Relaxed structures: amorphous SiO2/HfO2 with an oxide layer of 50% Ti and 50% Y

Each slab has the added oxide between SiO2 below and HfO2 above. Learned potentials melted, quenched and relaxed it. DFT then relaxed only its middle, for up to 12 steps.

A slab (Hf24O110Si24Ti4Y4), relaxed in r2SCAN:
166
Lattice="10.5 0 0 0 10.5 0 0 0 29" pbc="T T F"
O 2.17 0.05 5.207
O 4.675 0.869 5.232
O 9.89 1.242 5.167
O 7.197 1.579 5.41
O 4.207 8.718 5.569
O 5.341 3.475 5.688
Si 3.661 10.243 5.837
Si 0.76 0.581 5.86
O 4.379 6.017 5.946
Si 5.706 1.906 5.952
O 2.787 3.875 6.049
Si 8.631 1.666 6.16
Si 4.265 4.461 6.401
Si 4.683 7.5 6.559
O 0.191 9.733 6.566
O 8.65 3.185 6.749
O 0.354 4.46 6.717
O 1.183 1.843 6.785
O 6.298 7.531 6.821
Si 1.56 3.396 6.996
O 8.454 5.859 7.124
O 8.646 0.603 7.402
Si 9.352 4.511 7.353
O 3.704 10.429 7.462
O 5.608 1.663 7.569
Si 7.62 7.162 7.708
O 8.622 8.437 7.705
Si 9.533 9.768 7.709
O 3.813 7.754 7.915
O 4.452 4.374 8.026
Si 4.726 0.668 8.492
O 2.054 3.38 8.542
O 9.582 4.357 8.949
Si 3.224 4.352 9.118
O 10.337 9.624 9.121
O 2.652 5.85 9.207
O 7.042 6.771 9.185
O 5.8 10.15 9.173
Si 3.32 7.305 9.352
O 10.327 6.955 9.537
O 3.803 1.185 9.744
O 2.134 8.322 9.737
Si 0.522 8.384 9.941
Si 10.015 5.452 10.087
O 4.615 7.259 10.324
Si 6.226 7.157 10.546
O 3.722 3.94 10.589
Si 6.194 10.048 10.758
O 0.82 4.951 10.915
O 6.821 8.586 11.036
O 7.194 0.733 11.173
O 8.835 5.507 11.17
Si 3.62 0.684 11.31
O 0.353 8.703 11.505
O 4.767 10.08 11.572
O 2.105 0.249 11.691
O 6.445 6.073 11.729
O 9.923 3.007 11.914
Si 3.557 3.471 12.112
O 4.104 1.955 12.237
Si 0.564 4.045 12.233
Hf 8.454 1.728 12.342
Si 7.713 5.222 12.282
Si 0.761 10.036 12.347
O 9.941 0.436 12.432
O 7.3 3.667 12.546
O 2.019 3.428 12.654
O 4.407 4.386 13.142
O 0.247 4.921 13.545
O 8.272 5.792 13.715
O 1.122 9.532 13.843
O 7.559 1.507 14.079
O 3.559 7.017 14.125
Y 5.977 3.111 14.39
Si 9.741 5.827 14.438
O 10.341 7.299 14.427
Ti 3.639 5.38 14.637
O 3.781 10.373 14.788
O 3.564 2.779 15.028
Si 0.256 8.759 14.977
O 10.264 2.594 15.24
O 9.437 9.482 15.513
Hf 1.709 3.15 15.642
Y 7.58 0.027 15.734
O 2.132 5.136 15.681
Y 3.704 8.423 15.674
O 5.025 5.343 15.804
Ti 3.827 1.108 15.949
O 7.245 4.207 15.939
O 9.742 5.164 15.931
O 5.687 1.599 16.006
O 5.923 8.963 16.104
O 1.347 8.55 16.204
Ti 9.022 3.326 16.279
O 1.943 1.265 16.477
O 7.963 2.032 16.992
Ti 6.25 5.052 17.203
O 4.404 0.354 17.733
O 2.052 3.436 17.653
O 4.194 7.5 17.693
O 6.827 6.779 17.796
O 10.068 3.358 17.884
O 5.151 3.61 17.935
Y 0.768 5.475 17.927
O 9.662 7.161 17.896
O 9.865 0.144 17.971
Hf 5.94 8.575 18.044
O 7.027 10.379 18.006
Hf 6.113 1.734 18.084
Hf 0.416 8.816 18.076
Hf 0.942 1.605 18.323
O 7.594 4.72 18.713
O 1.683 7.435 18.746
O 1.807 10.201 18.709
Hf 8.391 6.736 19.294
Hf 3.573 3.648 19.354
Hf 3.518 0.197 19.535
Hf 8.828 3.396 19.539
O 2.333 5.181 19.468
Hf 3.457 6.913 19.486
O 7.479 8.554 19.543
Hf 8.549 10.42 19.489
O 7.54 1.829 19.597
O 2.385 1.946 19.674
O 4.882 1.785 19.878
O 9.875 5.267 19.89
O 4.78 5.362 19.931
O 4.577 8.857 19.86
O 10.119 1.765 19.966
O 10.008 8.922 19.951
O 3.592 0.06 21.583
O 8.842 0.058 21.577
O 8.852 3.547 21.578
O 3.601 3.553 21.582
O 3.594 7.062 21.586
O 8.846 7.057 21.579
O 0.87 0.058 21.777
O 6.12 0.056 21.779
O 0.879 3.555 21.771
O 6.129 3.555 21.77
O 0.872 7.057 21.778
O 6.121 7.058 21.78
Hf 5.007 1.807 22.066
Hf 10.258 1.807 22.063
Hf 5.012 5.304 22.067
Hf 10.263 5.303 22.061
Hf 5.005 8.808 22.071
Hf 10.257 8.808 22.064
Hf 2.341 0.058 23.168
Hf 7.593 0.056 23.164
Hf 2.345 3.555 23.165
Hf 7.596 3.552 23.162
Hf 2.343 7.057 23.168
Hf 7.596 7.055 23.164
O 3.636 1.807 23.54
O 8.886 1.802 23.537
O 3.639 5.306 23.536
O 8.89 5.301 23.53
O 3.634 8.812 23.544
O 8.886 8.807 23.534
O 1.193 1.81 23.592
O 6.446 1.808 23.591
O 1.199 5.304 23.591
O 6.451 5.303 23.591
O 1.194 8.807 23.591
O 6.446 8.806 23.594

A slab (Hf24O110Si24Ti4Y4), relaxed in r2SCAN:
166
Lattice="10.5 0 0 0 10.5 0 0 0 29" pbc="T T F"
O 2.688 8.373 5.122
O 8.114 7.74 5.219
O 5.634 8.903 5.162
O 0.233 7.231 5.444
O 8.917 5.226 5.454
O 9.83 2.774 5.667
O 2.514 5.866 5.792
Si 4.132 8.754 5.824
O 1.936 1.716 5.942
O 7.098 3.295 5.871
Si 9.237 6.753 5.882
Si 1.753 7.309 5.969
Si 7.04 8.724 5.966
O 4.581 2.198 6.132
O 4.945 4.82 6.113
Si 8.638 3.799 6.168
O 7.721 10.191 6.185
O 3.812 10.216 6.432
O 10.269 0.332 6.538
Si 0.407 1.832 6.494
Si 5.612 3.394 6.536
Si 3.354 1.25 6.643
Si 3.883 5.871 6.687
O 4.424 7.41 6.712
Si 8.854 0.055 7.298
O 9.16 6.843 7.505
O 6.888 8.104 7.488
O 1.863 7.658 7.589
O 8.757 3.938 7.794
O 0.353 2.418 8.032
O 8.46 1.379 8.148
O 5.71 3.415 8.14
O 3.043 1.366 8.212
O 3.432 5.638 8.242
O 9.001 9.326 8.342
Si 8.254 7.881 8.359
Si 9.342 2.672 8.626
Si 2.546 6.866 8.867
O 3.639 7.813 9.598
Si 5.499 3.059 9.734
Si 3.005 1.579 9.793
O 8.115 7.43 9.884
O 1.426 6.458 9.982
O 3.913 2.9 10.086
O 6.11 1.629 10.163
O 9.595 3.035 10.171
O 1.506 1.893 10.253
O 3.365 0.217 10.569
O 6.206 4.121 10.746
Si 0.491 2.839 10.99
O 5.783 7.136 11.05
Si 4.203 7.324 11.033
Si 7.372 7.179 11.281
O 1.235 4.278 11.362
Si 1.867 5.808 11.418
O 3.497 5.896 11.399
Si 6.372 1.006 11.665
O 7.928 0.731 11.761
O 5.522 10.132 11.805
O 7.839 5.743 11.857
Si 3.908 10.066 11.951
O 3.682 8.427 12.097
Si 6.9 4.465 12.185
O 0.152 2.303 12.45
O 7.657 8.205 12.485
O 5.775 1.913 12.926
O 1.369 6.315 12.854
O 7.801 3.426 13.047
O 3.247 0.154 13.262
Y 8.928 1.395 13.433
O 5.764 4.85 13.355
Y 0.567 4.195 13.64
O 10.053 8.402 13.615
Si 8.479 8.43 13.864
O 8.13 9.927 14.405
Hf 6.129 3.061 14.533
O 10.035 5.767 14.576
Hf 0.817 7.419 14.759
O 9.828 2.892 14.886
Y 5.878 6.572 14.88
O 7.93 7.348 14.987
Y 3.505 9.689 15.113
O 2.043 4.414 15.187
O 5.517 8.748 15.161
O 7.511 1.802 15.353
O 1.249 9.567 15.413
O 2.887 7.356 15.513
O 4.966 0.902 15.628
O 7.181 4.776 15.697
Hf 6.652 10.301 15.751
O 1.774 1.932 16.123
O 5.08 3.349 16.325
Hf 9.048 5.932 16.29
Ti 8.998 2.556 16.431
O 10.389 7.333 16.493
Ti 1.053 0.3 16.713
Ti 1.485 3.802 16.71
O 9.788 1.038 16.834
O 4.824 6.108 16.807
Ti 3.929 1.852 17.036
Si 3.295 6.705 16.971
O 10.108 4.176 17.051
O 3.08 0.045 17.238
O 2.185 5.603 17.528
O 7.121 9.943 17.561
Hf 6.187 4.55 17.676
O 7.712 3.076 17.914
O 7.662 6.104 17.915
O 2.738 3.135 17.968
O 3.1 7.73 18.231
O 0.982 10.013 18.398
O 4.665 1.682 18.598
O 5.065 4.239 19.255
O 10.374 6.315 19.277
Hf 3.048 9.844 19.255
Hf 1.784 6.448 19.435
O 9.029 8.839 19.368
O 4.951 9.565 19.39
Hf 6.856 9.758 19.48
Hf 8.468 6.619 19.728
O 9.865 1.394 19.788
Hf 8.385 2.682 19.799
Hf 3.554 3.05 19.78
Hf 10.395 10.001 20.041
O 2.449 1.098 20.209
O 7.181 1.175 20.245
O 2.241 4.653 20.236
O 7.834 4.67 20.22
O 7.007 7.932 20.329
O 1.754 8.41 20.278
O 3.436 2.934 21.904
O 8.687 2.926 21.906
O 3.442 6.426 21.904
O 8.691 6.429 21.903
O 3.441 9.924 21.907
O 8.69 9.926 21.906
O 0.911 2.927 22.101
O 6.161 2.928 22.1
O 0.917 6.429 22.096
O 6.166 6.429 22.103
O 0.914 9.928 22.101
O 6.164 9.927 22.098
Hf 2.027 1.178 22.39
Hf 7.278 1.178 22.39
Hf 2.03 4.678 22.388
Hf 7.278 4.678 22.389
Hf 2.033 8.179 22.39
Hf 7.282 8.178 22.391
Hf 4.69 2.928 23.487
Hf 9.941 2.926 23.49
Hf 4.695 6.427 23.49
Hf 9.948 6.427 23.485
Hf 4.698 9.926 23.488
Hf 9.945 9.925 23.489
O 0.591 1.176 23.917
O 3.401 1.183 23.859
O 5.841 1.176 23.913
O 8.65 1.178 23.863
O 0.591 4.678 23.911
O 3.398 4.681 23.864
O 5.84 4.676 23.914
O 8.651 4.681 23.86
O 0.597 8.176 23.913
O 3.406 8.177 23.864
O 5.847 8.179 23.915
O 8.657 8.179 23.863

A slab (Hf24O110Si24Ti4Y4), relaxed in r2SCAN:
166
Lattice="10.5 0 0 0 10.5 0 0 0 29" pbc="T T F"
O 8.064 9.692 5.142
O 6.904 7.275 5.383
O 8.141 2.042 5.583
O 1.143 9.414 5.647
O 1.685 6.778 5.653
O 9.667 7.594 5.658
O 4.306 6.373 5.78
Si 8.178 8.204 5.847
O 1.596 1.596 5.961
O 2.412 4.269 6.021
Si 8.206 0.493 6.137
Si 0.683 7.931 6.181
O 10.346 3.455 6.336
Si 2.838 5.842 6.307
Si 5.647 7.048 6.436
Si 0.858 0.258 6.529
Si 1.409 3.101 6.594
O 9.749 0.4 6.651
Si 8.802 3.103 6.66
O 8.108 4.556 6.835
O 6.993 0.261 7.232
O 5.395 8.51 7.165
O 7.948 8.412 7.468
O 6.148 6.028 7.584
O 0.767 7.976 7.811
O 2.857 6.079 7.901
Si 6.639 9.309 7.9
O 8.52 2.298 8.057
O 1.36 10.481 8.052
O 1.627 2.932 8.181
Si 7.375 5.182 8.152
Si 0.899 9.18 8.902
O 6.852 3.969 9.086
O 8.314 6.114 9.074
Si 3.339 5.631 9.405
Si 7.772 2.677 9.464
O 3.577 4.023 9.466
O 6.374 9.468 9.477
O 9.902 9.497 9.507
Si 2.381 2.932 9.577
O 6.728 1.526 9.865
O 3.009 1.522 10.038
O 4.667 6.287 10.071
O 1.847 8.826 10.156
O 2.033 5.936 10.34
Si 6.646 0.114 10.606
O 1.206 3.463 10.566
O 8.811 2.922 10.701
Si 8.509 6.276 10.669
O 9.96 5.563 10.918
Si 9.302 9.279 10.996
Si 0.956 4.979 11.054
O 8.695 7.795 11.137
O 8.052 10.262 11.35
O 7.115 5.772 11.435
Si 5.439 6.253 11.532
O 5.443 0.186 11.702
Ti 3.652 0.996 11.655
Si 1.59 9.041 11.759
O 0.049 9.509 11.993
O 5.409 7.696 12.188
O 2.641 10.134 12.285
Si 8.833 2.837 12.358
O 4.87 5.055 12.489
O 1.808 7.674 12.575
O 3.372 2.317 12.694
O 1.284 4.81 12.662
O 7.333 2.66 12.844
O 9.972 1.913 12.991
O 9.182 4.38 13.082
Y 5.64 9.277 13.602
Y 6.757 4.489 13.745
Si 0.073 4.897 13.796
Y 3.34 4.092 13.885
Si 1.532 7.337 14.145
O 0.123 6.483 14.213
O 2.795 6.308 14.527
Ti 10.269 1.229 14.745
O 5.194 3.208 14.657
O 7.09 8.257 14.821
O 9.518 10.109 14.758
O 5.437 6.257 14.933
O 4.222 10.338 14.861
O 6.765 0.427 15.017
O 0.572 4.029 15.032
O 1.602 8.602 15.079
O 1.455 0.89 15.228
O 8.002 5.075 15.641
Hf 5.279 1.557 15.672
Si 3.998 6.386 15.695
Hf 8.019 9.676 15.935
Hf 2.61 10.046 16.101
O 9.401 1.967 16.186
Hf 7.099 6.716 16.172
O 3.812 4.942 16.417
O 3.815 7.781 16.484
O 3.576 1.435 16.737
O 8.766 7.721 16.661
Y 9.946 4.426 16.926
O 5.929 2.204 17.568
O 6.437 9.194 17.598
O 5.852 6.315 17.692
O 1.165 9.658 17.733
O 8.999 10.135 17.696
O 0.716 2.874 17.86
O 0.447 6.413 17.909
Hf 10.036 8.291 18.119
O 3.805 9.951 18.108
Hf 9.672 1.518 18.227
Ti 4.659 4.736 18.229
O 8.616 3.312 18.399
Hf 4.769 8.041 18.379
Ti 4.305 1.337 18.506
O 3.598 3.211 18.656
O 3.57 5.894 18.919
Hf 6.99 2.698 19.41
Hf 7.348 9.655 19.442
Hf 1.794 2.833 19.507
Hf 1.724 6.458 19.515
O 8.633 8.242 19.479
Hf 2.127 9.812 19.52
O 8.222 1.067 19.61
O 3.112 8.095 19.621
O 5.815 4.338 19.67
O 0.503 1.142 19.828
O 3.007 1.135 19.808
O 5.672 1.104 19.859
O 0.66 8.204 19.92
O 0.94 4.631 19.966
O 5.82 8.37 19.993
O 1.751 2.882 21.593
O 7.007 2.879 21.602
O 1.756 6.378 21.593
O 7.006 6.372 21.598
O 1.751 9.876 21.593
O 7 9.882 21.6
O 4.476 2.878 21.787
O 9.727 2.882 21.798
O 4.479 6.378 21.795
O 9.728 6.382 21.79
O 4.475 9.881 21.795
O 9.721 9.879 21.785
Hf 0.337 1.128 22.073
Hf 5.591 1.13 22.084
Hf 0.342 4.633 22.079
Hf 5.593 4.628 22.081
Hf 0.341 8.132 22.075
Hf 5.589 8.13 22.081
Hf 3.003 2.878 23.177
Hf 8.255 2.879 23.188
Hf 3.003 6.377 23.181
Hf 8.256 6.379 23.183
Hf 3 9.878 23.18
Hf 8.255 9.878 23.182
O 1.704 1.128 23.546
O 4.146 1.133 23.605
O 6.957 1.133 23.561
O 9.399 1.124 23.601
O 1.706 4.634 23.556
O 4.148 4.624 23.6
O 6.958 4.628 23.559
O 9.401 4.634 23.606
O 1.708 8.13 23.55
O 4.149 8.128 23.606
O 6.96 8.128 23.552
O 9.402 8.131 23.603

A slab (Hf24O110Si24Ti4Y4), relaxed in r2SCAN:
166
Lattice="10.5 0 0 0 10.5 0 0 0 29" pbc="T T F"
O 3.106 8.949 5.105
O 0.48 10.253 5.134
O 5.95 8.423 5.257
O 4.925 0.256 5.586
O 8.492 9.428 5.693
O 8.967 1.576 5.835
Si 4.584 9.181 5.783
Si 1.683 9.349 5.828
O 7.892 6.78 5.932
Si 9.61 0.079 6.013
Si 7.364 8.308 6.101
O 0.907 7.991 6.222
O 6.48 2.259 6.349
O 8.209 4.13 6.525
O 10.202 5.732 6.644
Si 5.309 1.259 6.79
Si 8.014 2.541 6.757
Si 8.597 5.654 6.875
O 2.145 10.183 7.14
O 3.987 2.076 7.159
Si 0.682 6.831 7.3
O 4.511 8.769 7.377
O 10.131 0.107 7.57
O 2.105 6.207 7.672
O 7.072 8.589 7.684
Si 1.116 0.447 8.134
O 5.833 0.377 8.053
O 1.533 2.036 8.118
O 8.243 2.182 8.329
Si 5.747 9.278 8.323
Si 3.064 2.583 8.357
O 3.358 4.165 8.424
O 8.265 6.064 8.425
O 0.012 7.313 8.705
Si 2.675 5.5 8.992
Si 9.175 6.848 9.512
O 1.318 4.816 9.749
O 1.349 10.421 9.661
O 3.634 2.001 9.752
Si 8.363 1.992 9.924
O 3.526 6.485 9.915
O 6.051 9.173 9.906
O 8.53 8.166 10.171
O 8.244 0.347 10.327
O 9.718 2.933 10.288
O 7.1 2.683 10.629
Si 10.485 4.373 10.615
O 9.504 5.683 10.596
Si 7.537 9.374 10.636
O 2.428 8.537 11.205
Si 1.845 10.051 11.161
Si 3.636 2.065 11.346
Si 3.304 7.174 11.386
O 2.959 0.623 11.776
O 2.904 3.367 11.951
O 4.747 7.585 11.957
O 5.064 1.967 12.075
O 0.495 4.276 12.147
Si 6.545 2.706 12.166
O 7.146 8.969 12.184
O 0.637 10.227 12.206
O 2.562 6.034 12.27
O 6.508 4.196 12.694
Si 2.012 4.54 12.671
Si 5.746 8.414 12.935
O 7.49 1.694 13.02
O 5.153 9.7 13.635
Si 0.571 0.065 13.805
O 9.476 0.123 14.071
O 6.269 7.367 14.087
O 1.493 1.35 14.246
Y 3.884 0.755 14.276
O 1.958 4.443 14.259
Y 7.375 5.251 14.323
Ti 8.345 1.618 14.643
O 1.208 9.311 14.582
O 8.777 6.867 14.905
O 4.901 2.44 14.966
Y 8.072 8.966 14.962
O 7.946 3.278 15.113
O 3.427 8.387 15.506
O 7.188 0.839 15.734
O 1.075 7.039 15.733
Si 1.867 8.461 15.802
Ti 1.648 5.126 15.937
O 6.356 5.032 16.212
O 10.27 5.021 16.202
Y 5.081 7.22 16.16
O 3.01 0.684 16.309
O 10.304 1.175 16.326
Ti 1.5 1.784 16.258
O 3.398 5.619 16.345
Hf 6.157 2.765 16.365
Ti 9.7 6.698 16.429
O 6.731 8.745 16.545
O 9.533 8.76 16.624
O 1.921 3.469 16.926
O 1.624 9.1 17.31
O 5.278 1.173 17.808
O 7.739 3.151 17.797
O 8.402 6.332 17.901
Hf 10.249 10.215 17.938
O 5.074 3.708 17.994
Hf 6.607 10.086 18.047
O 1.586 5.98 18.131
O 4.769 9.034 18.059
O 8.423 0.472 18.225
O 1.44 1.041 18.175
O 5.085 6.309 18.245
Hf 3.2 10.274 18.238
Hf 3.363 4.973 18.325
Hf 6.837 4.916 18.392
O 10.216 8.581 19.239
Hf 8.39 2.188 19.522
O 10.066 3.345 19.476
O 6.853 8.636 19.477
Hf 5.037 2.292 19.607
O 3.042 3.371 19.56
Hf 1.357 7.296 19.583
O 2.943 8.652 19.617
Hf 1.206 2.386 19.692
Hf 8.543 7.387 19.651
Hf 4.864 7.705 19.665
O 3.443 0.817 19.958
O 10.234 0.832 20.034
O 6.601 0.876 20.02
O 6.712 3.482 19.981
O 6.857 6.131 20.081
O 3.298 6.154 20.065
O 10.184 6.22 20.162
O 1.466 2.027 21.708
O 4.967 2.027 21.711
O 8.467 2.028 21.711
O 1.468 7.279 21.717
O 4.967 7.275 21.714
O 8.471 7.279 21.714
O 4.97 4.748 21.908
O 1.471 4.752 21.906
O 8.47 4.752 21.911
O 1.47 10 21.909
O 4.971 9.998 21.906
O 8.469 10 21.908
Hf 3.221 0.613 22.191
Hf 6.721 0.615 22.195
Hf 10.219 0.615 22.192
Hf 3.221 5.865 22.197
Hf 6.72 5.864 22.196
Hf 10.22 5.867 22.199
Hf 1.47 3.277 23.294
Hf 4.969 3.276 23.297
Hf 8.47 3.277 23.297
Hf 1.469 8.529 23.302
Hf 4.969 8.527 23.298
Hf 8.469 8.528 23.299
O 3.219 1.981 23.662
O 6.72 1.981 23.668
O 10.219 1.982 23.664
O 3.22 4.423 23.722
O 6.718 4.422 23.723
O 10.222 4.422 23.721
O 3.221 7.232 23.67
O 6.72 7.232 23.667
O 10.219 7.233 23.672
O 3.221 9.674 23.722
O 6.718 9.673 23.722
O 10.219 9.675 23.721

A slab (Hf24O110Si24Ti4Y4), relaxed in r2SCAN:
166
Lattice="10.5 0 0 0 10.5 0 0 0 29" pbc="T T F"
O 5.563 3.87 5.189
O 8.309 4.967 5.203
O 2.836 3.386 5.423
O 0.028 6.51 5.463
O 0.514 9.245 5.579
O 0.252 3.848 5.687
O 1.137 1.319 5.881
Si 7.028 4.199 5.891
Si 9.777 5.136 5.925
O 6.629 0.207 6.083
O 9.182 0.542 6.102
O 7.637 2.713 6.099
Si 4.324 3.213 6.065
O 4.456 1.588 6.194
Si 1.472 2.885 6.16
O 4.326 9.26 6.243
Si 0.607 7.782 6.293
Si 0.201 0.11 6.414
Si 5.103 0.162 6.635
Si 7.81 1.194 6.599
O 2.194 7.564 6.611
O 6.644 5.121 7.186
Si 3.623 8.075 7.182
O 4.559 6.758 7.395
O 4.365 4.037 7.488
O 9.522 5.233 7.512
O 10.154 7.907 7.616
O 1.792 2.909 7.751
Si 5.218 5.362 7.954
O 0.399 10.289 8.035
O 5.194 0.178 8.243
O 7.838 1.337 8.201
O 3.38 8.829 8.607
Si 10.381 8.952 8.848
Si 9.406 4.92 9.083
O 10.128 1.993 9.163
Si 0.95 2.928 9.165
Si 4.581 9.665 9.348
Si 8.518 2.13 9.438
O 8.3 3.763 9.359
O 0.406 4.431 9.491
O 5.112 5.514 9.532
O 1.175 8.472 9.71
O 5.78 8.635 9.85
O 9.162 8.878 9.896
O 9 6.22 9.957
O 1.825 2.426 10.435
O 2.682 6.47 10.628
O 3.977 10.388 10.68
O 7.946 1.52 10.792
Si 4.188 5.835 10.829
Si 9.143 7.544 10.86
Si 1.66 7.706 11.035
Si 6.116 8.065 11.345
O 4.102 4.426 11.592
O 7.701 7.753 11.646
O 5.167 6.808 11.697
O 0.107 7.406 11.686
Si 1.315 2.196 11.958
O 2.629 8.591 12.016
O 0.812 0.637 12.215
Si 3.843 9.694 12.178
O 10.497 3.11 12.328
O 5.509 9.236 12.329
Y 7.098 0.947 12.622
O 2.501 2.541 12.985
Ti 3.527 4.036 13.239
O 8.928 10.193 13.225
O 3.642 0.034 13.491
Si 10.414 0.244 13.503
O 5.511 2.39 13.464
O 8.14 2.847 13.576
O 2.381 5.285 13.554
Si 9.761 3.051 13.794
O 10.257 1.604 14.441
Ti 6.573 3.571 14.471
O 4.903 4.687 14.557
O 0.57 9.752 14.624
O 6.668 10.498 14.697
O 10.162 4.207 14.792
O 7.52 5.161 15.049
Y 4.758 0.856 15.139
Y 1.018 5.765 15.205
Y 8.293 9.431 15.305
O 9.492 7.174 15.557
Si 8.038 6.44 15.805
O 6.951 7.676 15.79
Ti 1.662 0.16 15.905
O 2.644 1.695 15.852
O 6.384 2.576 15.898
O 2.99 6.869 15.873
Ti 4.1 5.382 16.068
O 2.696 4.322 16.22
O 3.072 9.66 16.278
O 0.575 0.683 17.325
O 0.706 6.013 17.399
O 4.77 1.379 17.544
O 8.149 6.283 17.487
O 4.885 6.532 17.484
O 8.192 1.134 17.589
Hf 3.068 2.708 17.623
O 4.784 4.003 17.571
Hf 3.161 7.968 17.571
O 8.331 8.933 17.614
O 1.163 8.661 17.704
O 8.277 3.643 17.764
O 4.936 9.052 17.795
O 1.121 3.32 17.913
Hf 6.556 2.437 17.951
Hf 9.981 7.547 17.966
Hf 6.516 7.75 17.98
Hf 9.87 2.337 18.089
O 2.758 1.062 18.994
O 2.873 6.306 18.995
Hf 1.181 5.012 19.111
Hf 1.16 10.228 19.147
Hf 4.587 0.024 19.154
Hf 8.189 5.036 19.228
Hf 4.664 5.225 19.214
Hf 8.205 10.318 19.194
O 6.432 0.966 19.405
O 6.485 6.28 19.412
O 9.889 6.256 19.492
O 9.954 0.999 19.559
O 6.435 3.731 19.618
O 3.044 3.812 19.57
O 6.649 8.93 19.647
O 9.949 8.945 19.605
O 2.975 9.079 19.56
O 9.907 3.726 19.68
O 1.216 4.893 21.3
O 4.715 4.892 21.3
O 8.217 4.897 21.306
O 1.207 10.142 21.287
O 4.712 10.14 21.286
O 8.21 10.144 21.287
O 1.211 2.366 21.491
O 4.714 2.365 21.488
O 8.213 2.369 21.495
O 1.215 7.613 21.483
O 4.713 7.611 21.484
O 8.214 7.615 21.492
Hf 2.963 3.481 21.78
Hf 6.463 3.483 21.785
Hf 9.964 3.483 21.788
Hf 2.964 8.729 21.766
Hf 6.462 8.728 21.77
Hf 9.965 8.731 21.768
Hf 1.21 0.891 22.875
Hf 4.711 0.891 22.873
Hf 8.21 0.891 22.876
Hf 1.217 6.146 22.882
Hf 4.714 6.144 22.883
Hf 8.216 6.148 22.888
O 2.962 10.098 23.238
O 6.46 10.096 23.243
O 9.958 10.096 23.243
O 2.961 2.038 23.304
O 6.46 2.038 23.307
O 9.961 2.037 23.309
O 2.966 4.849 23.255
O 6.464 4.849 23.26
O 9.971 4.85 23.263
O 2.965 7.294 23.302
O 6.462 7.292 23.304
O 9.968 7.294 23.302
